Relaxed structures: amorphous As27Si13Ge5Te28.6Se26.4

A learned potential made each cell by melting and quenching, and set its density. DFT then relaxed only the atoms.

A cell of the glass (As22Ge4Se21Si10Te23), relaxed in r2SCAN-D3:
80
Lattice="13.7612 0 0 0 13.7612 0 0 0 13.7612" pbc="T T T"
Se 12.859 11.925 0.076
Te 5.691 5.421 0.229
Ge 6.431 9.927 0.801
Te 12.453 2.149 0.872
As 0.301 10.01 0.864
Te 4.259 11.977 0.915
Te 2.296 0.461 1.068
Te 6.601 1.062 1.136
Te 11.794 4.812 1.129
As 8.645 2.774 1.313
Te 8.718 11.253 1.26
As 10.218 0.886 1.41
Te 10.349 9.047 1.387
As 4.237 3.666 1.599
Se 2.085 4.853 1.693
As 6.981 8.589 2.859
As 5.207 6.901 3.304
Te 0.419 10.717 3.394
As 13.657 13.305 3.369
Te 3.501 8.864 3.72
Si 10.168 0.801 3.793
Si 1.467 4.497 3.855
As 5.683 10.271 4.111
Se 0.763 6.677 4.17
Se 13.509 3.029 4.315
Se 8.086 0.028 4.484
Se 11.594 12.988 4.612
Se 10.155 2.785 4.957
Se 3.116 3.5 5.089
Se 10.916 6.404 5.116
Te 1.706 13.337 5.264
As 6.426 6.72 5.471
Se 9.547 10.132 5.586
Ge 1.353 2.077 5.788
Si 13.068 6.648 5.967
Si 8.566 1.605 6.093
As 5.91 9.038 6.254
Si 10.593 8.254 6.403
Se 6.933 3.073 6.709
Se 4.845 5.592 6.848
Se 12.768 8.765 6.848
Si 8.04 9.548 7.195
Se 13.708 5.237 7.535
As 3.365 7.469 7.477
As 4.479 11.267 7.55
Se 9.323 0.381 7.864
Te 2.12 10.408 7.924
Se 9.131 7.76 8.107
Te 0.82 2.176 8.419
Te 10.616 4.046 8.79
Se 7.657 11.137 8.804
As 1.801 13.356 8.776
Te 4.383 0.156 8.908
As 6.802 2.768 9.154
Te 5.377 7.91 9.163
Si 9.086 2.114 9.34
Ge 3.062 3.436 9.54
Te 2.048 6.172 9.48
As 5.477 10.532 9.655
Se 7.197 4.942 10.154
Se 12.777 12.752 10.33
Te 12.299 3.605 10.899
As 4.012 7 11.236
Te 0.224 9.167 11.23
As 1.248 13.149 11.222
Se 10.244 10.473 11.277
As 2.29 10.782 11.333
As 5.137 4.81 11.445
Te 9.348 1.108 11.609
Se 10.77 6.772 11.564
Si 12.39 11.034 11.77
Te 4.784 12.99 11.801
Te 1.899 3.387 12.002
As 5.566 1.622 12.54
Te 7.143 8.424 12.453
Si 10.753 4.698 12.596
As 8.652 3.41 12.687
Ge 9.726 8.595 12.685
Si 3.527 2.244 13.591
As 2.656 10.092 13.713

A cell of the glass (As22Ge4Se21Si11Te23), relaxed in r2SCAN-D3:
81
Lattice="13.8079 0 0 0 13.8079 0 0 0 13.8079" pbc="T T T"
Te 8.89 5.119 0.169
Te 9.189 9.017 0.377
As 5.416 3.724 0.502
As 10.602 11.253 0.474
Se 0.799 11.524 0.63
Si 6.893 10.012 0.72
Te 2.152 1.35 0.967
Si 8.832 12.745 1.044
Te 12.743 7.982 1.5
As 3.328 8.995 1.487
Se 5.661 8.351 1.691
Te 11.465 2.09 1.834
As 2.388 4.706 1.814
Se 6.982 11.87 2.058
Si 13.418 10.248 2.195
Ge 9.534 0.55 2.673
Se 11.513 11.422 2.728
As 4.448 3.801 2.81
Se 7.542 1.947 2.861
Te 2.546 7.05 3.037
As 3.484 1.577 3.25
Se 10.62 5.545 3.328
Ge 10.729 8.095 3.352
Te 1.11 10.253 4.245
Se 7.037 5.946 4.361
Te 1.628 2.987 4.502
Se 9.465 13.552 4.912
Si 7.964 1.472 5.039
Si 9.194 5.612 5.047
Te 12.038 8.092 5.78
Se 4.457 8.175 5.93
Te 9.507 3.224 6.014
As 8.21 8.966 6.015
Si 6.538 7.296 6.143
As 13.443 11.376 6.129
As 1.16 13.342 6.105
Se 6.155 0.715 6.208
Se 1.521 6.129 6.692
As 2.838 2.485 6.821
As 4.816 3.97 6.751
As 9.846 7.23 6.807
Te 3.081 11.879 7.125
Te 12.769 3.605 7.17
As 3.26 7.349 7.875
As 1.059 10.328 7.913
Si 5.928 2.235 7.956
Ge 1.363 4.121 7.989
Si 7.582 9.854 8.137
Se 6.869 6.306 8.192
Se 8.005 12.128 8.178
Te 12.186 1.132 8.339
As 0.903 0.384 8.399
As 4.681 5.461 8.721
Te 8.199 2.868 8.913
Se 11.295 11.741 8.967
Te 5.232 9.725 9.109
Se 4.703 0.959 9.421
Si 0.779 12.063 9.547
Te 13.1 6.247 10.089
As 9.263 11.805 10.184
As 1.64 5.075 10.285
Te 8.917 9.063 10.262
As 11.955 4.033 10.945
As 12.647 12.043 10.923
Ge 3.551 2.555 11.049
Si 6.481 9.075 11.173
Se 2.429 11.733 11.158
Te 6.748 3.394 11.263
Te 13.041 9.468 11.429
Se 1.238 1.493 11.544
As 7.975 5.685 11.59
As 0.427 3.7 12.002
Se 5.994 7.055 12.05
Si 1.31 10.253 12.595
Se 6.013 10.814 12.563
Te 11.299 5.803 12.798
Te 8.422 0.581 12.992
Se 2.587 8.398 13.024
Te 11.165 0.969 13.132
Te 4.554 1.299 13.457
Se 3.617 5.049 13.522

A cell of the glass (As22Ge4Se22Si11Te23), relaxed in r2SCAN-D3:
82
Lattice="13.8672 0 0 0 13.8672 0 0 0 13.8672" pbc="T T T"
As 1.685 1.375 0.242
As 7.593 2.034 0.238
Se 5.708 6.689 0.219
Te 12.774 4.783 0.291
Si 2.043 4.92 0.378
As 12.781 0.121 0.501
As 4.063 2.087 0.696
Te 3.686 10.135 0.746
As 13.433 11.625 0.823
As 0.582 6.667 1.044
Se 10.15 10.104 1.964
Te 6.995 12.864 2.041
As 3.259 3.93 2.132
Te 7.225 3.776 2.212
As 1.744 1.954 2.663
Si 11.875 11.425 2.669
Se 0.835 12.923 3.004
Se 6.819 8.993 3.113
Ge 4.72 10.148 3.154
Ge 8.267 10.912 3.18
Se 13.341 2.52 3.284
As 10.948 13.491 3.522
Te 0.808 6.085 3.657
Te 11.844 6.702 3.66
Te 3.873 6.748 3.851
Te 4.971 12.587 3.972
Si 13.162 0.355 4.059
As 6.901 2.088 4.226
Se 13.262 10.398 4.211
Te 8.921 6.159 4.496
Se 3.311 9.174 4.829
Te 4.359 2.136 4.886
As 6.09 5.859 5.111
Te 11.9 8.692 5.52
Se 8.593 11.193 5.491
As 10.655 12.465 5.783
Te 2.212 11.753 5.854
As 6.168 3.562 6.099
As 10.249 2.605 6.242
Te 13.642 0.346 6.58
Se 13.515 4.478 6.591
As 9.812 6.362 6.923
Si 9.632 0.423 7.027
Te 7.111 0.165 7.151
Si 12.459 2.517 7.156
Te 5.814 6.804 7.508
As 8.111 8.044 7.641
Te 2.082 8.082 7.785
Te 9.117 4.098 8.078
Ge 1.782 10.634 8.142
Se 3.618 13.593 8.544
Si 13.43 4.774 8.85
Se 13.393 10.814 9.069
Te 9.821 11.063 9.097
As 7.176 11.296 9.302
Se 12.379 6.731 9.421
Te 10.464 13.725 9.361
Se 12.602 2.738 9.457
As 7.152 1.202 9.557
Si 0.722 7.314 9.722
Se 1.602 5.19 9.813
As 3.473 11.501 9.76
Se 8.42 7.732 10.031
Si 4.89 0.713 10.162
Se 3.537 2.492 10.599
Si 7.124 9.465 10.826
As 7.557 13.068 11.025
Se 4.907 8.867 11.145
Si 0.102 10.502 11.271
Se 1.12 8.418 11.656
Te 1.938 12.157 11.794
Se 12.729 0.295 11.991
Se 5.344 13.359 12.04
Se 6.989 3.441 12.251
Ge 4.649 3.296 12.527
Te 3.814 5.849 12.589
Se 12.185 10.597 12.662
As 0.808 3.394 12.901
As 10.676 13.685 13.091
Te 7.823 9.811 13.212
Te 10.059 2.365 13.262
Si 5.487 8.89 13.372

A cell of the glass (As22Ge4Se21Si10Te23), relaxed in r2SCAN-D3:
80
Lattice="13.7612 0 0 0 13.7612 0 0 0 13.7612" pbc="T T T"
Si 7.307 4.774 0.074
As 2.989 7.083 0.073
Te 2.502 9.569 0.706
Si 5.305 6.893 0.762
Te 8.559 11.542 0.861
Te 5.201 13.532 0.875
Te 9.626 4.496 1.017
Se 12.515 11.065 0.978
Se 1.152 0.314 1.46
Ge 1.202 2.712 1.64
Se 5.71 4.845 1.709
Ge 13.582 5.953 1.866
Si 10.708 12.033 2.005
As 2.275 5.993 2.138
Se 5.922 8.653 2.11
Si 3.301 0.5 2.341
Te 10.93 0.741 2.4
As 8.395 1.402 2.587
Ge 7.206 12.942 2.612
Te 11.703 7.524 2.737
Se 3.263 2.715 2.836
As 3.886 9.606 2.91
As 12.998 9.759 2.996
Te 13.079 3.709 3.105
Si 2.949 7.568 3.772
As 8.685 9.474 3.88
Se 3.602 12.889 4.131
Te 10.889 10.862 4.329
Te 7.354 11.329 4.882
Se 4.578 6.46 4.962
As 8.346 1.633 5.066
Se 6.042 2.39 5.077
As 9.703 3.791 5.087
As 7.815 5.376 5.221
Se 1.396 7.811 5.442
As 1.955 0.205 5.491
Se 2.044 4.084 5.982
Si 2.792 6.219 6.371
Se 13.073 1.917 6.563
Te 12.219 5.764 6.591
Te 8.734 7.411 6.639
Si 6.65 3.911 6.721
Te 1.3 11.806 6.866
Si 0.098 4.006 7.151
Te 3.835 10.866 7.158
As 5.088 13.274 7.23
Se 3.303 1.059 7.29
As 10.103 4.131 7.543
As 11.172 1.9 7.972
Se 7.769 2.767 8.306
Te 10.58 10.29 8.34
Se 3.327 6.546 8.518
Te 13.601 8.501 8.539
Te 5.242 4.674 8.679
Te 8.381 11.936 9.096
As 8.298 6.899 9.199
Se 0.525 3.902 9.439
Se 6.493 8.522 9.452
As 13.104 12.485 9.616
Te 5.609 0.074 9.782
Si 10.084 8.359 9.907
As 12.071 6.918 9.998
As 12.311 2.717 10.053
As 1.147 0.297 10.391
Te 0.604 10.364 10.442
As 4.289 11.708 10.605
Si 7.497 10.094 10.734
Te 10.468 4.282 10.943
Te 9.433 0.14 11.219
As 11.826 12.919 11.753
As 13.157 1.238 11.941
Se 9.341 9.322 11.859
Se 5.984 10.939 12.226
Te 2.551 12.876 12.31
Se 7.157 3.007 12.426
Te 13.147 7.448 12.356
Ge 9.535 2.587 12.817
Se 6.778 6.757 12.787
Se 1.382 3.843 13.28
As 12.966 5.062 13.399

A cell of the glass (As22Ge4Se22Si11Te24), relaxed in r2SCAN-D3:
83
Lattice="13.9351 0 0 0 13.9351 0 0 0 13.9351" pbc="T T T"
Te 5.194 10.592 0.047
Se 13.798 4.354 0.064
Si 10.194 6.677 0.241
As 0.067 7.873 0.566
Te 7.749 6.787 0.825
Si 11.081 10.179 0.759
As 10.042 13.742 0.799
Se 11.366 1.803 0.961
Te 2.596 7.565 1.052
As 5.763 0.614 1.163
Se 0.907 1.321 1.724
Si 13.351 5.886 1.681
As 7.799 1.883 1.971
Se 9.134 10.288 1.954
Se 11.118 6.028 2.231
Te 12.856 9.698 2.505
Si 4.665 10.915 2.517
Te 3.847 3.465 2.637
Si 12.777 1.404 2.701
Se 2.509 11.285 2.97
Te 6.256 12.827 3.115
As 7.086 3.913 3.275
Si 1.92 2.179 3.551
Se 0.713 5.896 3.582
Te 5.639 8.9 3.728
As 10.572 10.826 3.785
Se 12.733 13.357 3.791
As 10.367 13.305 3.989
Se 12.336 3.079 4.214
Si 0.547 3.786 4.478
As 5.36 2.85 4.653
Ge 2.428 9.493 4.819
Se 8.816 3.746 4.932
Se 2.273 0.567 5.133
Se 0.202 10.506 5.709
Te 5.212 5.125 5.992
As 5.906 10.202 6.038
Te 12.063 7.207 6.073
Te 9.532 10.35 6.145
Se 7.933 0.2 6.272
Si 9.829 12.87 6.263
As 8.369 6.962 6.391
Se 1.481 4.07 6.536
Se 3.694 10.776 6.585
As 7.626 4.655 6.845
Si 2.112 1.877 7.006
Si 13.618 8.886 7.194
Te 6.467 8.143 7.757
Se 1.485 7.62 7.881
Se 11.267 13.457 7.91
As 10.321 7.011 7.996
Se 4.116 1.714 8.089
Te 10.428 4.382 8.51
As 7.493 0.191 8.599
Se 0.711 1.158 8.678
As 7.155 11.681 8.859
Te 12.599 10.039 9.243
As 2.267 9.398 9.335
Si 9.617 13.571 9.508
Te 12.95 4.47 9.621
Ge 2.614 1.93 9.952
Te 4.965 11.887 10.235
Te 2.703 4.506 10.47
Te 5.464 4.328 10.615
Se 8.959 11.651 10.552
As 0.405 8.899 10.834
Te 8.549 5.766 10.934
Te 3.918 8.017 10.869
Te 10.435 1.445 11.002
As 12.192 6.433 11.187
As 5.547 0.279 11.293
Te 3.074 0.542 12.119
Se 7.281 7.565 12.417
As 10.6 5.032 12.472
As 0.34 6.269 12.515
Te 1.159 10.819 12.463
Ge 8.74 0.964 12.93
Se 10.881 8.589 13.075
Ge 3.158 9.26 13.082
As 6.877 13.311 13.183
Te 5.648 3.421 13.275
Te 11.592 12.215 13.273
As 8.205 3.191 13.855

A cell of the glass (As22Ge4Se21Si10Te23), relaxed in r2SCAN-D3:
80
Lattice="13.7612 0 0 0 13.7612 0 0 0 13.7612" pbc="T T T"
Se 2.842 0.942 0.076
Si 2.42 9.594 0.085
Te 11.442 5.723 0.237
Te 7.437 10.122 0.382
As 3.832 7.718 0.5
Se 6.755 0.72 0.579
Si 13.356 11.619 0.739
Te 11.041 10.714 0.899
Ge 9.141 4.766 1.428
As 0.649 9.663 1.637
Se 5.801 3.75 2.013
Se 13.603 13.519 1.965
Se 10.047 2.566 2.226
Ge 12.736 5.226 2.373
As 5.912 10.745 2.372
Te 1.337 6.345 2.522
Si 6.528 1.67 2.645
As 4.868 8.499 2.607
Se 6.619 6.894 2.687
Se 13.659 3.094 2.968
As 2.165 3.93 3.188
Te 2.176 10.914 3.375
Se 4.914 0.309 3.539
Te 10.545 8.212 3.679
As 8.482 2.186 3.989
Ge 8.027 8.063 4.209
Se 7.284 10.323 4.314
Te 9.106 13.456 4.39
Te 11.294 5.703 4.497
As 3.164 8.753 4.465
Te 12.57 11.853 5.058
Te 1.745 0.416 5.177
Si 4.145 0.96 5.605
Se 2.424 4.283 5.583
Se 12.089 2.025 5.868
Si 11.101 13.725 5.895
As 4.618 3.339 5.991
As 4.647 9.841 6.184
Te 7.78 7.112 6.614
Te 5.051 7.252 6.641
Te 11.752 8.248 7.044
Se 5.02 13.222 7.143
As 13.395 11.852 7.538
Te 8.418 2.079 7.635
As 1.195 0.091 7.685
Se 2.764 10.199 7.716
Si 11.846 2.695 8.054
Te 9.917 4.325 8.112
Si 3.09 12.444 8.135
As 11.156 12.793 8.076
As 9.904 9.644 8.329
Se 0.009 3.884 8.39
Te 4.213 3.204 8.565
Te 13.76 7.75 8.805
Te 6.498 4.518 9.429
As 11.598 0.845 9.631
As 12.857 5.577 9.893
Te 8.701 7.87 9.863
Te 9.062 1.114 10.15
As 11.198 10.44 10.29
Se 3.248 12.791 10.416
Se 5.383 9.625 10.776
As 9.072 11.185 11.245
As 5.06 5.563 11.377
Te 1.132 5.742 11.547
Si 3.581 10.801 11.475
As 1.427 3.178 11.582
Se 1.816 9.32 11.654
As 10.005 8.961 11.874
As 4.803 3.198 12.107
Se 0.167 12.387 12.44
Se 6.932 6.502 12.599
Te 13.022 2.463 12.901
Se 8.484 3.732 12.939
Ge 5.762 8.554 12.904
Te 9.95 12.752 13.197
As 2.839 3.348 13.609
Si 0.589 0.514 13.681
Si 6.535 2.941 13.727
Se 3.712 11.475 13.701
